Relaxed surfaces of GeTiO4 (Cmmm)

Miller indices refer to the conventional cell with roughly a = 6.4 Å, b = 6.4 Å, c = 2.9 Å. A slab's termination, or an adsorbate's site, needn't be the most stable one. Unless it was free, the lattice is the bulk crystal's, which may come from another functional.

A (100) slab (5 Ge, 20 O and 5 Ti atoms), relaxed in r2SCAN:
30
Lattice="2.894 0 0 0 6.4196 0 0 0 30.023" pbc="T T F"
O 0 0 7.378
Ti 1.447 0 8.47
O 1.447 2.044 8.457
O 1.447 4.376 8.457
Ge 0 3.21 8.757
O 0 0 9.906
O 0 3.21 10.547
Ge 0 0 11.746
O 1.447 1.241 11.826
O 1.447 5.178 11.826
Ti 1.447 3.21 11.873
O 0 3.21 13.1
O 0 0 13.725
Ti 1.447 0 15.012
O 1.447 1.999 15.012
Ge 0 3.21 15.012
O 1.447 4.42 15.012
O 0 0 16.298
O 0 3.21 16.923
O 1.447 1.241 18.197
Ti 1.447 3.21 18.15
O 1.447 5.178 18.197
Ge 0 0 18.277
O 0 3.21 19.476
O 0 0 20.117
Ge 0 3.21 21.266
Ti 1.447 0 21.553
O 1.447 2.044 21.566
O 1.447 4.376 21.566
O 0 0 22.645

A (110) slab (3 Ge, 12 O and 3 Ti atoms), relaxed in r2SCAN with the first 6 atoms held:
18
Lattice="2.894 0 0 0 4.5267 0 0 0 27.7833" pbc="T T F"
O 1.447 3.687 11.877
Ge 0 0.025 12.737
O 1.447 0.891 13.598
O 0 3.202 14.095
Ti 1.447 2.301 15.001
O 0 1.4 15.907
O 1.447 3.912 7.233
Ge 0 4.432 8.204
O 1.447 0.995 8.996
O 0 3.227 9.582
Ti 1.447 2.259 10.458
O 0 1.374 11.359
O 1.447 3.721 16.406
Ge 0 0.039 17.267
O 1.447 1 18.089
O 0 3.408 18.679
Ti 1.447 2.252 19.47
O 0 1.752 20.467
